Relaxed structures from a DFT study of a Si vacancy near the interface of SiO2 on the polar faces of 4H-SiC

They can include metastable forms and reference structures, such as a clean host or a free molecule. Learned potentials proposed many of the starting structures, and made any amorphous part.

A periodic cell (C91H8O63Si119, charge -1, net moment 3 μB), relaxed in HSE06:
281
Lattice="11.0972 0 0 -0.4268 11.089 0 -0.8096 0.6209 25.9901" pbc="T T T"
C 4.058 4.634 0.51
C 3.166 7.624 0.635
C 7.963 1.047 0.74
C 4.934 1.633 0.655
C 0.968 5.299 0.731
C 6.154 6.862 0.709
C 8.271 9.031 0.709
C 10.849 0.113 0.776
C 1.886 2.381 0.768
C 10.013 3.052 0.8
C 7.032 3.89 0.785
C 9.183 6.067 0.812
C 0.181 8.289 0.811
C 5.304 9.817 0.787
C 2.317 10.561 0.769
Si 3.626 2.897 1.243
Si 2.75 5.851 1.182
Si 5.735 5.128 1.303
Si 4.875 8.086 1.341
Si 7.033 10.327 1.283
Si 1.458 0.662 1.393
Si 6.597 2.175 1.362
Si 0.606 3.579 1.398
Si 8.736 4.319 1.402
Si -0.227 6.584 1.445
Si 7.852 7.321 1.358
Si 1.893 8.818 1.355
Si 9.98 9.499 1.387
Si 4.034 11.043 1.372
Si 9.632 1.365 1.51
C 2.75 5.841 3.126
C 6.594 2.15 3.241
C 3.62 2.897 3.163
C 5.727 5.11 3.197
C 7.876 7.318 3.235
C 4.877 8.072 3.217
C 1.904 8.805 3.235
C 7.034 10.313 3.194
C 4.035 11.036 3.244
C 1.467 0.668 3.265
C 9.601 1.388 3.339
C 0.618 3.608 3.269
C 8.735 4.356 3.268
C -0.222 6.57 3.293
C 9.998 9.521 3.261
Si 5.309 3.385 3.849
Si 2.341 4.123 3.827
Si 4.448 6.34 3.828
Si 6.591 8.571 3.84
Si 6.171 0.428 3.869
Si 3.184 1.178 3.862
Si 0.21 1.895 3.93
Si 8.297 2.632 3.9
Si 10.445 4.843 3.901
Si 7.437 5.594 3.86
Si 1.497 7.071 3.857
Si 9.582 7.804 3.893
Si 3.607 9.306 3.871
Si 0.617 10.026 3.886
Si 8.726 10.75 3.906
C 5.312 3.376 5.74
C 2.344 4.122 5.729
C 7.442 5.595 5.743
C 4.454 6.341 5.722
C 1.495 7.072 5.744
C 6.591 8.564 5.73
C 6.17 0.414 5.753
C 3.183 1.172 5.756
C 0.2 1.897 5.797
C 8.296 2.631 5.774
C 10.443 4.849 5.772
C 9.588 7.807 5.767
C 3.609 9.302 5.755
C 0.62 10.03 5.771
C 8.725 10.754 5.778
Si 1.482 0.668 6.408
Si 9.578 1.394 6.393
Si 6.584 2.134 6.386
Si 3.613 2.89 6.391
Si 0.641 3.628 6.386
Si 8.727 4.362 6.381
Si 5.728 5.107 6.36
Si 2.764 5.84 6.382
Si -0.213 6.579 6.377
Si 7.868 7.329 6.362
Si 4.886 8.065 6.375
Si 1.907 8.8 6.389
Si 10.011 9.531 6.405
Si 7.017 10.275 6.4
Si 4.035 11.024 6.393
C 5.725 5.106 8.227
C -0.207 6.584 8.246
C 7.868 7.337 8.223
C 1.48 0.671 8.291
C 9.576 1.392 8.258
C 6.581 2.122 8.261
C 3.615 2.883 8.283
C 0.646 3.63 8.257
C 8.73 4.36 8.252
C 2.763 5.836 8.263
C 4.89 8.061 8.265
C 1.908 8.803 8.263
C 10.013 9.537 8.282
C 7.018 10.277 8.277
C 4.032 11.019 8.275
Si 6.987 3.858 8.841
Si 9.163 6.123 8.831
Si 7.872 0.91 8.925
Si 4.881 1.644 8.947
Si 1.911 2.402 8.926
Si 10.04 3.108 8.852
Si 4.037 4.61 8.916
Si 1.061 5.349 8.915
Si 6.17 6.827 8.887
Si 3.189 7.566 8.912
Si 0.206 8.305 8.906
Si 8.294 9.045 8.906
Si 5.309 9.78 8.931
Si 2.335 10.521 8.917
Si -0.663 11.268 8.91
C 10.053 3.097 10.708
C 6.983 3.832 10.687
C 9.178 6.128 10.675
C 6.29 6.711 10.714
C 3.034 7.526 10.745
C 7.89 0.918 10.83
C 1.906 2.412 10.827
C 4.04 4.606 10.818
C 1.057 5.334 10.818
C 0.191 8.307 10.792
C 8.299 9.048 10.797
C 5.342 9.935 10.769
C 2.322 10.532 10.802
C -0.667 11.28 10.797
C 4.871 1.654 10.87
Si 8.729 4.362 11.087
Si 1.472 0.679 11.406
Si 6.606 2.151 11.445
Si 5.767 5.096 11.394
Si -0.243 6.566 11.392
Si 7.877 7.311 11.4
Si 1.912 8.808 11.424
Si 10.011 9.547 11.391
Si 9.589 1.431 11.45
Si 3.601 2.906 11.495
Si 0.603 3.624 11.453
Si 2.782 5.85 11.452
Si 7.014 10.263 11.453
Si 4.018 10.981 11.49
C 8.74 4.346 12.811
C 1.476 0.684 13.264
C 5.82 5.084 13.276
C 2.791 5.862 13.35
C -0.275 6.536 13.293
C 7.907 7.277 13.299
C 1.884 8.803 13.299
C 10.019 9.565 13.258
C 7.028 10.284 13.344
C 9.588 1.461 13.425
C 6.624 2.177 13.375
C 0.567 3.631 13.407
C 4.016 10.989 13.411
C 3.582 2.928 13.457
C 4.929 8.075 13.707
Si 10.197 4.798 13.836
Si 7.639 5.444 13.787
Si 9.608 7.819 13.842
Si 8.357 2.886 13.863
Si 4.556 6.303 13.93
Si 1.434 7.075 13.885
Si 0.619 10.049 13.877
Si 8.736 10.784 13.927
Si 6.17 0.43 13.961
Si 3.163 1.155 13.957
Si 0.226 1.88 13.989
Si 5.352 3.413 13.952
Si 2.252 4.206 14.031
Si 6.678 8.536 14.002
Si 3.549 9.233 14.069
C 8.724 4.408 15.125
H 1.28 7.131 15.335
O 9.599 7.962 15.476
O 0.656 10.223 15.524
O 6.064 0.459 15.584
O 2.947 1.041 15.591
O 5.514 3.58 15.593
O 4.746 6.083 15.568
O 7.064 8.579 15.63
O 8.781 10.537 15.563
O 0.425 1.665 15.656
O 1.999 4.484 15.655
O 3.232 9.008 15.7
Si 8.556 9.025 16.13
Si 1.527 0.546 16.209
H 8.709 4.446 16.21
Si 5.17 4.854 16.522
Si 6.21 0.775 17.14
H 10.39 1.759 17.067
Si 2.406 5.125 17.09
O 2.452 6.738 17.109
Si 3.046 8.253 17.125
O 7.443 1.796 17.334
O 3.868 4.521 17.426
O 4.883 1.496 17.746
O 6.258 5.23 17.655
O 8.818 8.968 17.703
O 4.517 8.212 17.788
O 1.229 11.478 17.814
O 10.018 1.567 17.937
O 6.051 10.439 17.874
O 2.044 9.057 18.116
O 1.5 4.583 18.323
Si 8.609 2.171 18.381
O 8.716 3.791 18.523
Si 5.57 9.087 18.622
O 8.946 6.495 18.717
Si 8.399 8.009 18.925
Si 1.466 10.317 18.944
O 6.788 8.097 19.003
Si 4.538 2.225 19.152
Si 5.862 5.036 19.249
O 2.973 2.596 19.301
O 5.455 3.493 19.468
Si 8.683 5.089 19.488
Si 1.873 3.714 19.648
H 4.823 5.955 19.705
O 0.057 10.049 19.678
O 8.186 1.468 19.779
O 4.868 9.551 19.991
O 7.206 5.242 20.129
O 0.513 3.021 20.191
O 2.509 10.656 20.163
O 4.957 1.156 20.28
O 9.034 8.607 20.273
O 9.769 4.869 20.658
Si 4.058 10.759 20.664
Si 10.079 9.7 20.827
O 2.425 4.663 20.873
Si 8.67 1.176 21.282
Si -0.526 3.613 21.294
O 9.238 10.986 21.332
O 9.533 2.474 21.742
O 1.053 6.703 21.766
O -0.248 9.016 22.08
O 7.342 0.951 22.203
Si 1.652 5.25 22.175
O 4.519 10.68 22.218
O 0.408 4.226 22.489
Si 0.193 7.637 22.768
Si 5.621 11.532 23.061
O 9.972 6.791 23.224
O 2.534 5.497 23.509
O 5.219 1.57 23.839
O 8.834 4.46 24.125
O 1.146 7.922 24.05
O 4.116 3.701 24.238
O 9.757 2.032 24.338
O 5.072 5.997 24.32
O 3.931 8.186 24.284
O 6.67 8.252 24.299
O 2.377 10.118 24.348
O 6.168 10.657 24.291
O 2.626 1.583 24.381
O 8.71 10.38 24.357
O -0.002 11.252 24.351
Si 9.591 5.876 24.492
Si 3.677 5.175 24.616
Si 4.079 2.205 24.763
Si 5.314 7.517 24.836
Si 2.437 8.565 24.78
Si 7.311 9.679 24.848
Si 1.498 11.324 24.921
Si 9.631 11.63 24.908
Si 8.797 3.122 25.07
O -0.098 5.67 25.309
O 7.446 2.145 25.353
O 8.55 6.76 25.369
H 0.993 3.011 25.665
H 6.254 4.498 25.682
H -0.648 8.865 25.708
H 4.466 10.45 25.685

A periodic cell (C91H8O63Si119, charge -1, net moment 1 μB), relaxed in HSE06:
281
Lattice="11.0972 0 0 -0.4268 11.089 0 -0.8096 0.6209 25.9901" pbc="T T T"
C 4.058 4.633 0.508
C 3.166 7.624 0.633
C 7.963 1.046 0.737
C 4.934 1.632 0.653
C 0.968 5.298 0.728
C 6.153 6.862 0.707
C 8.271 9.03 0.707
C 10.849 0.112 0.774
C 1.885 2.38 0.766
C 10.013 3.051 0.798
C 7.031 3.889 0.783
C 9.182 6.066 0.81
C 0.181 8.288 0.809
C 5.304 9.816 0.785
C 2.316 10.56 0.767
Si 3.626 2.896 1.24
Si 2.75 5.85 1.179
Si 5.735 5.127 1.3
Si 4.874 8.085 1.338
Si 7.033 10.326 1.279
Si 1.458 0.661 1.389
Si 6.597 2.174 1.359
Si 0.606 3.578 1.395
Si 8.736 4.318 1.399
Si -0.227 6.583 1.443
Si 7.852 7.32 1.355
Si 1.893 8.818 1.352
Si 9.98 9.498 1.383
Si 4.034 11.042 1.369
Si 9.632 1.364 1.507
C 2.75 5.841 3.125
C 6.594 2.149 3.238
C 3.62 2.896 3.161
C 5.727 5.109 3.195
C 7.876 7.318 3.233
C 4.877 8.071 3.215
C 1.905 8.804 3.234
C 7.034 10.312 3.192
C 4.035 11.035 3.243
C 1.467 0.668 3.262
C 9.602 1.387 3.337
C 0.618 3.607 3.267
C 8.736 4.355 3.266
C -0.222 6.569 3.29
C 9.999 9.52 3.258
Si 5.309 3.384 3.845
Si 2.341 4.122 3.824
Si 4.448 6.34 3.825
Si 6.591 8.57 3.837
Si 6.171 0.428 3.866
Si 3.184 1.178 3.859
Si 0.21 1.894 3.927
Si 8.298 2.632 3.897
Si 10.445 4.843 3.898
Si 7.438 5.593 3.857
Si 1.497 7.07 3.854
Si 9.583 7.803 3.89
Si 3.607 9.305 3.868
Si 0.617 10.026 3.883
Si 8.727 10.749 3.902
C 5.312 3.375 5.737
C 2.344 4.121 5.726
C 7.443 5.594 5.741
C 4.455 6.341 5.722
C 1.496 7.071 5.742
C 6.591 8.564 5.73
C 6.17 0.414 5.75
C 3.183 1.173 5.753
C 0.201 1.896 5.795
C 8.297 2.631 5.771
C 10.444 4.848 5.771
C 9.59 7.807 5.764
C 3.609 9.301 5.755
C 0.62 10.031 5.768
C 8.727 10.754 5.774
Si 1.482 0.668 6.407
Si 9.579 1.394 6.391
Si 6.585 2.134 6.383
Si 3.613 2.89 6.39
Si 0.641 3.627 6.385
Si 8.728 4.361 6.379
Si 5.729 5.105 6.356
Si 2.764 5.838 6.378
Si -0.213 6.578 6.375
Si 7.87 7.328 6.358
Si 4.886 8.064 6.373
Si 1.906 8.8 6.385
Si 10.012 9.531 6.403
Si 7.019 10.276 6.394
Si 4.035 11.026 6.388
C 5.726 5.103 8.224
C -0.206 6.584 8.245
C 7.872 7.337 8.219
C 1.481 0.671 8.29
C 9.577 1.391 8.256
C 6.582 2.122 8.26
C 3.615 2.884 8.282
C 0.646 3.629 8.256
C 8.731 4.359 8.25
C 2.762 5.834 8.26
C 4.89 8.061 8.273
C 1.905 8.804 8.259
C 10.013 9.536 8.281
C 7.022 10.278 8.27
C 4.03 11.022 8.269
Si 6.989 3.857 8.841
Si 9.166 6.121 8.831
Si 7.875 0.912 8.924
Si 4.882 1.647 8.946
Si 1.912 2.402 8.928
Si 10.041 3.107 8.853
Si 4.038 4.61 8.918
Si 1.06 5.347 8.915
Si 6.178 6.821 8.872
Si 3.18 7.564 8.898
Si 0.204 8.304 8.906
Si 8.295 9.045 8.906
Si 5.312 9.79 8.908
Si 2.335 10.521 8.917
Si -0.663 11.268 8.911
C 10.055 3.095 10.708
C 6.985 3.832 10.687
C 9.18 6.125 10.674
C 6.322 6.685 10.7
C 2.995 7.515 10.732
C 5.354 9.98 10.746
C 7.89 0.919 10.828
C 1.908 2.411 10.828
C 4.043 4.608 10.82
C 1.056 5.333 10.818
C 0.187 8.305 10.791
C 8.297 9.046 10.797
C 2.324 10.529 10.802
C -0.666 11.279 10.797
C 4.874 1.654 10.868
Si 8.732 4.359 11.091
Si 1.472 0.678 11.411
Si 5.767 5.084 11.413
Si -0.243 6.563 11.398
Si 7.892 7.311 11.418
Si 1.898 8.813 11.44
Si 10.011 9.547 11.398
Si 9.591 1.43 11.456
Si 6.608 2.152 11.452
Si 3.601 2.905 11.504
Si 0.604 3.622 11.459
Si 2.778 5.839 11.47
Si 7.029 10.268 11.469
Si 4.008 10.991 11.506
C 8.742 4.343 12.813
C 1.478 0.68 13.267
C 5.821 5.085 13.287
C -0.276 6.534 13.295
C 7.907 7.275 13.305
C 1.885 8.799 13.305
C 10.019 9.562 13.26
C 7.027 10.281 13.349
C 9.589 1.457 13.426
C 6.625 2.176 13.376
C 0.569 3.629 13.409
C 2.792 5.862 13.356
C 4.018 10.983 13.414
C 3.584 2.924 13.459
C 4.928 8.071 13.642
Si 10.198 4.796 13.838
Si 7.64 5.443 13.791
Si 9.604 7.816 13.848
Si 8.358 2.884 13.866
Si 4.569 6.345 13.941
Si 1.435 7.072 13.89
Si 0.623 10.043 13.884
Si 8.733 10.779 13.931
Si 6.17 0.426 13.964
Si 3.167 1.148 13.963
Si 0.229 1.877 13.993
Si 5.354 3.413 13.959
Si 2.256 4.208 14.037
Si 6.63 8.52 14.001
Si 3.584 9.192 14.067
C 8.727 4.404 15.127
H 1.276 7.123 15.339
O 9.602 7.962 15.479
O 0.647 10.225 15.528
O 6.062 0.465 15.585
O 2.947 1.04 15.595
O 5.517 3.56 15.6
O 4.733 6.054 15.576
O 7.066 8.577 15.628
O 8.783 10.536 15.565
O 0.427 1.664 15.658
O 1.997 4.477 15.659
O 3.202 9.014 15.702
Si 8.55 9.022 16.129
Si 1.527 0.542 16.214
H 8.713 4.442 16.212
Si 5.164 4.835 16.527
Si 6.209 0.777 17.142
H 10.389 1.754 17.066
Si 2.408 5.118 17.094
O 2.454 6.731 17.115
Si 3.039 8.251 17.12
O 7.446 1.795 17.334
O 3.864 4.5 17.436
O 6.255 5.209 17.661
O 8.819 8.968 17.703
O 4.885 1.501 17.752
O 4.512 8.214 17.783
O 1.232 11.472 17.817
O 10.02 1.567 17.94
O 6.048 10.441 17.877
O 2.037 9.045 18.126
O 1.497 4.577 18.325
Si 8.61 2.169 18.382
O 8.717 3.789 18.527
Si 5.566 9.084 18.616
O 8.943 6.494 18.718
Si 8.396 8.009 18.922
Si 1.465 10.309 18.946
O 6.785 8.095 18.999
Si 4.535 2.222 19.16
O 2.968 2.586 19.31
Si 5.858 5.03 19.254
O 5.446 3.491 19.49
Si 8.68 5.089 19.49
Si 1.87 3.708 19.649
H 4.821 5.955 19.704
O 0.052 10.05 19.68
O 8.185 1.467 19.779
O 4.867 9.544 19.99
O 7.204 5.24 20.133
O 0.509 3.019 20.195
O 2.506 10.648 20.167
O 4.954 1.149 20.283
O 9.029 8.607 20.273
O 9.766 4.869 20.662
Si 4.056 10.751 20.663
Si 10.075 9.699 20.825
O 2.422 4.658 20.875
Si 8.668 1.175 21.282
Si -0.53 3.613 21.295
O 9.235 10.985 21.336
O 9.529 2.474 21.745
O 1.053 6.702 21.766
O -0.252 9.015 22.079
O 7.34 0.949 22.203
Si 1.649 5.248 22.174
O 4.518 10.672 22.218
O 0.404 4.227 22.492
Si 0.191 7.637 22.765
Si 5.619 11.528 23.058
O 9.971 6.791 23.223
O 2.532 5.495 23.509
O 5.216 1.565 23.838
O 1.143 7.922 24.049
O 8.832 4.46 24.124
O 4.118 3.7 24.238
O 9.757 2.032 24.337
O 5.072 5.996 24.319
O 3.93 8.185 24.283
O 6.67 8.25 24.298
O 2.378 10.118 24.348
O 6.167 10.656 24.291
O -0.002 11.25 24.349
O 2.624 1.584 24.38
O 8.71 10.378 24.356
Si 9.591 5.875 24.489
Si 3.677 5.174 24.613
Si 4.078 2.203 24.76
Si 5.313 7.516 24.833
Si 2.436 8.564 24.777
Si 7.311 9.677 24.845
Si 1.497 11.324 24.918
Si 9.631 11.629 24.905
Si 8.797 3.121 25.067
O -0.099 5.667 25.307
O 7.445 2.145 25.352
O 8.55 6.759 25.368
H 0.992 3.01 25.663
H 6.253 4.498 25.68
H -0.647 8.864 25.705
H 4.465 10.45 25.683

A periodic cell (C91H8O63Si119, charge -2, net moment 2 μB), relaxed in HSE06:
281
Lattice="11.0972 0 0 -0.4268 11.089 0 -0.8096 0.6209 25.9901" pbc="T T T"
C 4.058 4.634 0.506
C 3.165 7.625 0.631
C 7.963 1.048 0.736
C 4.934 1.633 0.65
C 0.968 5.299 0.728
C 6.153 6.862 0.704
C 8.27 9.031 0.704
C 10.849 0.113 0.773
C 1.885 2.381 0.765
C 10.013 3.052 0.796
C 7.032 3.89 0.781
C 9.182 6.067 0.809
C 0.18 8.289 0.806
C 5.304 9.817 0.781
C 2.316 10.561 0.765
Si 3.626 2.897 1.243
Si 2.749 5.851 1.181
Si 5.735 5.128 1.302
Si 4.874 8.087 1.339
Si 7.032 10.327 1.282
Si 1.458 0.663 1.392
Si 6.597 2.176 1.361
Si 0.606 3.579 1.398
Si 8.736 4.319 1.401
Si -0.228 6.583 1.444
Si 7.852 7.321 1.356
Si 1.892 8.818 1.353
Si 9.979 9.499 1.386
Si 4.034 11.043 1.37
Si 9.631 1.366 1.509
C 2.75 5.841 3.121
C 6.594 2.15 3.236
C 3.62 2.897 3.158
C 5.727 5.11 3.192
C 7.876 7.318 3.229
C 4.877 8.072 3.211
C 1.904 8.805 3.23
C 7.034 10.314 3.189
C 4.035 11.036 3.239
C 1.467 0.669 3.261
C 9.601 1.388 3.335
C 0.618 3.608 3.265
C 8.735 4.356 3.264
C -0.222 6.57 3.288
C 9.998 9.521 3.256
Si 5.309 3.384 3.849
Si 2.341 4.123 3.828
Si 4.448 6.34 3.826
Si 6.592 8.571 3.839
Si 6.171 0.428 3.869
Si 3.184 1.179 3.863
Si 0.21 1.895 3.931
Si 8.297 2.633 3.901
Si 10.445 4.844 3.902
Si 7.437 5.594 3.86
Si 1.497 7.071 3.857
Si 9.583 7.804 3.894
Si 3.607 9.306 3.869
Si 0.617 10.026 3.886
Si 8.726 10.75 3.906
C 6.171 0.415 5.748
C 5.313 3.375 5.735
C 2.344 4.121 5.724
C 7.443 5.595 5.739
C 4.455 6.341 5.714
C 1.496 7.072 5.739
C 6.592 8.565 5.722
C 3.609 9.303 5.747
C 3.183 1.173 5.751
C 0.2 1.897 5.794
C 8.296 2.632 5.771
C 10.443 4.85 5.77
C 9.589 7.808 5.762
C 0.62 10.031 5.766
C 8.726 10.755 5.773
Si 1.482 0.668 6.411
Si 9.578 1.394 6.396
Si 6.584 2.134 6.389
Si 3.613 2.89 6.394
Si 0.642 3.629 6.389
Si 8.726 4.363 6.384
Si 5.727 5.107 6.361
Si 2.766 5.84 6.384
Si -0.212 6.58 6.381
Si 7.868 7.33 6.364
Si 4.887 8.065 6.372
Si 1.909 8.801 6.391
Si 10.012 9.531 6.408
Si 7.018 10.274 6.401
Si 4.035 11.024 6.394
C 8.73 4.362 8.249
C 5.724 5.105 8.22
C -0.206 6.585 8.245
C 7.869 7.339 8.217
C 4.891 8.061 8.249
C 1.48 0.672 8.288
C 9.575 1.392 8.257
C 6.581 2.122 8.26
C 3.616 2.883 8.281
C 0.646 3.631 8.255
C 2.765 5.835 8.256
C 1.909 8.805 8.256
C 10.014 9.537 8.28
C 7.02 10.276 8.269
C 4.03 11.019 8.267
Si 6.985 3.861 8.846
Si 9.162 6.126 8.836
Si 7.871 0.907 8.93
Si 1.912 2.403 8.929
Si 10.04 3.109 8.856
Si 4.039 4.612 8.919
Si 1.065 5.353 8.921
Si 6.168 6.828 8.89
Si 3.192 7.567 8.918
Si 0.212 8.306 8.912
Si 8.293 9.045 8.909
Si 5.309 9.779 8.929
Si 2.337 10.52 8.918
Si -0.662 11.268 8.913
Si 4.881 1.641 8.951
C 10.053 3.098 10.707
C 6.982 3.834 10.689
C 9.178 6.131 10.677
C 6.287 6.715 10.7
C 3.048 7.529 10.728
C 5.343 9.939 10.75
C 7.891 0.915 10.831
C 1.907 2.412 10.825
C 4.042 4.607 10.815
C 1.06 5.334 10.818
C 0.194 8.31 10.792
C 8.298 9.049 10.796
C 2.324 10.531 10.799
C -0.666 11.281 10.795
C 4.871 1.652 10.868
Si 8.728 4.365 11.089
Si 1.476 0.677 11.406
Si 6.606 2.151 11.445
Si 5.766 5.111 11.401
Si -0.241 6.567 11.393
Si 7.862 7.314 11.408
Si 1.93 8.797 11.424
Si 10.011 9.545 11.392
Si 9.589 1.43 11.451
Si 3.604 2.908 11.495
Si 0.606 3.627 11.454
Si 2.793 5.869 11.45
Si 7.006 10.255 11.46
Si 4.022 10.97 11.492
C 8.743 4.347 12.81
C 1.48 0.683 13.264
C 5.819 5.094 13.287
C 2.798 5.87 13.348
C -0.274 6.537 13.291
C 7.902 7.281 13.309
C 1.895 8.801 13.3
C 10.02 9.565 13.254
C 9.591 1.461 13.422
C 6.626 2.178 13.37
C 0.572 3.632 13.406
C 7.027 10.281 13.352
C 4.019 10.985 13.411
C 3.585 2.928 13.453
C 4.933 8.08 13.727
Si 10.2 4.801 13.832
Si 7.638 5.45 13.785
Si 9.604 7.818 13.838
Si 8.358 2.887 13.858
Si 5.355 3.418 13.947
Si 1.442 7.076 13.881
Si 0.628 10.04 13.871
Si 8.734 10.781 13.922
Si 6.169 0.426 13.955
Si 3.172 1.15 13.952
Si 0.231 1.881 13.986
Si 2.263 4.216 14.022
Si 4.571 6.36 13.953
Si 6.623 8.523 14.025
Si 3.591 9.194 14.084
C 8.729 4.407 15.122
H 1.281 7.119 15.332
O 9.625 7.969 15.474
O 0.642 10.226 15.519
O 6.063 0.476 15.582
O 2.949 1.045 15.589
O 5.519 3.536 15.596
O 4.703 6.016 15.589
O 8.801 10.549 15.562
O 0.427 1.666 15.657
O 2.009 4.475 15.654
O 7.094 8.586 15.652
O 3.161 9.047 15.726
Si 8.58 9.033 16.124
Si 1.531 0.54 16.199
H 8.716 4.444 16.207
Si 5.159 4.805 16.524
Si 6.205 0.791 17.133
H 10.39 1.745 17.05
Si 2.418 5.113 17.086
O 2.462 6.725 17.129
Si 3.029 8.254 17.121
O 7.442 1.808 17.339
O 3.864 4.475 17.451
O 6.254 5.183 17.659
O 8.855 8.98 17.703
O 4.885 1.519 17.753
O 4.507 8.224 17.782
O 1.239 11.463 17.808
O 10.024 1.576 17.93
O 6.041 10.46 17.88
O 2.026 9.024 18.152
O 1.498 4.574 18.319
Si 8.615 2.176 18.375
O 8.724 3.794 18.534
Si 5.568 9.094 18.603
O 8.946 6.502 18.721
Si 8.406 8.023 18.91
Si 1.465 10.308 18.942
O 6.795 8.111 18.979
Si 4.532 2.228 19.163
Si 5.853 5.03 19.249
O 2.962 2.58 19.325
O 5.434 3.497 19.518
Si 8.677 5.098 19.488
Si 1.867 3.711 19.643
H 4.824 5.967 19.692
O 0.054 10.068 19.689
O 8.196 1.47 19.775
O 4.878 9.544 19.989
O 7.2 5.247 20.128
O 0.502 3.028 20.194
O 2.51 10.649 20.164
O 4.958 1.148 20.281
O 9.028 8.615 20.273
O 9.759 4.88 20.668
Si 4.061 10.749 20.656
Si 10.074 9.706 20.826
O 2.418 4.662 20.872
Si 8.668 1.181 21.28
Si -0.535 3.622 21.293
O 9.234 10.99 21.344
O 9.527 2.481 21.746
O 1.052 6.706 21.766
O -0.256 9.018 22.081
O 7.338 0.957 22.199
Si 1.648 5.251 22.171
O 4.52 10.673 22.215
O 0.401 4.232 22.491
Si 0.189 7.64 22.765
Si 5.618 11.531 23.053
O 9.97 6.792 23.222
O 2.532 5.496 23.506
O 5.215 1.567 23.835
O 1.143 7.924 24.048
O 8.834 4.459 24.121
O 4.115 3.701 24.234
O 9.758 2.032 24.336
O 5.069 5.998 24.315
O 3.928 8.186 24.28
O 6.667 8.254 24.295
O 2.375 10.118 24.345
O 6.169 10.659 24.285
O -0.002 11.252 24.348
O 2.625 1.584 24.378
O 8.709 10.38 24.354
Si 9.59 5.875 24.489
Si 3.675 5.175 24.614
Si 4.078 2.205 24.761
Si 5.312 7.518 24.834
Si 2.435 8.566 24.779
Si 7.309 9.68 24.845
Si 1.497 11.325 24.92
Si 9.631 11.63 24.907
Si 8.797 3.122 25.069
O 7.445 2.147 25.348
O -0.099 5.671 25.305
O 8.546 6.757 25.365
H 0.992 3.012 25.661
H 6.255 4.498 25.678
H -0.649 8.865 25.703
H 4.466 10.452 25.68
